Relaxed surfaces of EuBeAsF (R-3m)

Miller indices refer to the conventional cell with roughly a = 3.9 Å, c = 32.0 Å. A slab's termination, or an adsorbate's site, needn't be the most stable one. Unless it was free, the lattice is the bulk crystal's, which may come from another functional.

A (10-14) slab (8 As, 8 Be, 8 Eu and 8 F atoms, net moment 56 μB), relaxed in r2SCAN:
32
Lattice="3.9502 0 0 0 11.405 0 0 0 26.5914" pbc="T T F"
F 0 11.136 7.721
Eu 1.975 1.013 8.351
Be 0 5.504 8.391
As 0 3.363 8.62
As 1.975 6.575 8.555
Eu 0 8.843 8.753
F 1.975 10.143 9.422
Be 1.975 4.353 9.484
F 1.975 1.138 10.788
Be 1.975 6.927 10.913
Eu 0 2.481 11.538
As 0 7.96 11.673
As 1.975 4.782 11.81
Eu 1.975 10.263 11.89
F 0 0.175 12.56
Be 0 5.807 12.588
F 0 2.561 14.031
Be 0 8.335 14.004
Eu 1.975 3.878 14.701
As 1.975 9.359 14.781
As 0 6.181 14.918
Eu 0 0.255 15.053
Be 1.975 7.215 15.679
F 1.975 1.598 15.804
Be 1.975 9.788 17.107
F 1.975 3.999 17.17
Eu 0 5.298 17.838
As 1.975 7.566 18.036
As 0 10.778 17.971
Eu 1.975 1.723 18.24
Be 0 8.638 18.201
F 0 3.006 18.87

A (0001) slab (2 As, 2 Be, 2 Eu and 2 F atoms, net moment 14 μB), relaxed in r2SCAN:
8
Lattice="3.9502 0 0 -1.9751 3.421 0 0 0 24.3068" pbc="T T F"
F 0 0 7.746
Eu 0 2.281 8.659
As 1.975 1.14 10.68
Be 0 0 11.308
Be 1.975 1.14 12.999
As 0 0 13.627
Eu 0 2.281 15.648
F 1.975 1.14 16.561

A (10-17) slab (8 As, 8 Be, 8 Eu and 8 F atoms, net moment 56 μB), relaxed in r2SCAN:
32
Lattice="3.9502 0 0 -1.9751 13.1524 0 0 0 25.5548" pbc="T T F"
Eu 0 8.168 8.061
F 1.975 9.552 8.182
As 1.975 5.969 8.322
Be 0 4.91 8.422
F 1.975 12.457 9.094
As 0 2.922 9.183
Eu 1.975 0.627 9.438
Be 1.975 4.082 9.792
Be 1.975 6.891 10.535
Eu 1.975 10.41 10.491
As 0 8.089 11
F 0 11.784 10.953
F 1.975 1.285 11.792
As 1.975 5.05 11.947
Eu 0 2.764 12.214
Be 0 6.216 12.417
Be 0 9.013 13.138
Eu 0 12.464 13.341
As 1.975 10.178 13.608
F 0 0.791 13.763
F 0 3.445 14.601
As 0 7.139 14.555
Be 1.975 8.338 15.02
Eu 1.975 4.818 15.064
Be 1.975 11.147 15.763
Eu 0 1.449 16.116
As 0 12.307 16.372
F 1.975 2.771 16.461
Be 0 10.319 17.133
As 1.975 9.259 17.233
F 1.975 5.676 17.373
Eu 0 7.06 17.494
